Relaxed structures: R3m NiS(11-20) on P-3m1 MgCl2(0001)

6 cells of NiS(11-20) on 9 of MgCl2(0001), with [0001] along [1-100]; the film is strained by +0.4% and −0.8% in the plane and +0.3% along its normal. The learned potential PET-MAD placed the film on the substrate, for up to three pairs of terminations. DFT then relaxed up to 6 Å on each side of the interface, with the rest of the substrate held and the rest of the film rigid, and the same atoms of each slab alone.

The strained slab of R3m NiS(11-20) alone (54 Ni and 54 S atoms), relaxed in r2SCAN+rVV10:
108
Lattice="0 6.261 0 -16.2664 -3.1305 0 0 0 26.88" pbc="T T F"
S -12.116 -1.518 6.928
S -1.462 3.034 6.942
S -6.376 0.087 7.074
S -6.378 3.201 7.069
S -1.079 -0.116 7.231
S -11.718 1.611 7.279
Ni -2.74 1.387 7.734
Ni -2.742 4.724 7.743
Ni -13.388 0.119 7.786
Ni -13.41 3.103 7.795
Ni -7.748 -1.45 7.892
Ni -7.781 1.678 7.907
Ni -0.402 1.677 8.349
Ni -11.099 -0.194 8.386
Ni -5.289 1.613 8.393
Ni -11.112 3.438 8.386
Ni -0.411 4.337 8.356
Ni -5.276 4.684 8.396
S -14.529 -1.52 8.673
S -8.998 0.111 8.692
S -14.592 1.592 8.74
S -9 3.279 8.688
S -3.861 -0.054 8.938
S -3.778 3.07 8.856
S -6.473 -1.232 10.371
S -11.922 0.029 10.405
S -1.085 1.267 10.399
S -6.473 1.907 10.373
S -11.932 3.205 10.401
S -1.118 4.352 10.411
Ni -13.568 -1.567 10.746
Ni -8.096 0.322 10.736
Ni -13.561 1.546 10.739
Ni -8.095 3.466 10.743
Ni -2.711 -0.385 10.786
Ni -2.724 2.735 10.791
S -9.233 -1.226 11.926
S -9.235 1.899 11.904
Ni -11.411 -1.516 11.989
S -14.664 -0.063 11.974
Ni -5.982 0.502 12.021
Ni -11.41 1.623 11.956
Ni -0.566 2.738 11.983
S -14.661 3.063 11.952
Ni -5.98 3.631 12.02
Ni -0.56 5.876 11.952
S -3.827 1.021 12.056
S -3.83 4.147 12.056
Ni -13.552 -1.549 13.248
Ni -2.708 -0.505 13.248
Ni -8.13 0.538 13.248
Ni -13.552 1.582 13.248
Ni -2.708 2.625 13.248
Ni -8.13 3.669 13.248
S -6.509 -1.085 13.591
S -11.931 -0.042 13.591
S -1.086 1.002 13.591
S -6.509 2.045 13.591
S -11.931 3.089 13.591
S -1.086 4.132 13.591
S -14.645 -1.084 15.145
S -3.8 -0.041 15.145
S -9.222 1.003 15.145
S -14.645 2.046 15.145
S -3.8 3.09 15.145
S -9.222 4.133 15.145
Ni -16.257 -2.615 15.494
Ni -10.835 -0.528 15.494
Ni -16.257 0.515 15.494
Ni -5.413 1.559 15.494
Ni -10.835 2.602 15.494
Ni -5.413 4.689 15.494
Ni -14.136 -2.506 16.745
S -11.953 -2.206 16.708
Ni -8.714 -0.419 16.745
S -6.531 -0.119 16.708
Ni -14.136 0.625 16.745
S -11.953 0.924 16.708
Ni -3.292 1.668 16.745
S -1.109 1.968 16.708
Ni -8.714 2.712 16.745
S -6.531 3.011 16.708
Ni -3.292 4.799 16.745
S -1.109 5.098 16.708
Ni -10.941 -0.613 17.999
Ni -0.097 0.431 17.999
Ni -5.519 1.474 17.999
Ni -10.941 2.518 17.999
Ni -0.097 3.562 17.999
Ni -5.519 4.605 17.999
S -14.596 -0.863 18.404
S -3.751 0.181 18.404
S -9.173 1.224 18.404
S -14.596 2.268 18.404
S -3.751 3.311 18.404
S -9.173 4.355 18.404
Ni -13.253 -2.377 19.313
Ni -7.83 -0.29 19.313
Ni -13.253 0.753 19.313
Ni -2.408 1.797 19.313
Ni -7.83 2.84 19.313
Ni -2.408 4.927 19.313
S -11.947 -0.785 19.974
S -1.103 0.258 19.974
S -6.525 1.302 19.974
S -11.947 2.345 19.974
S -1.103 3.389 19.974
S -6.525 4.432 19.974
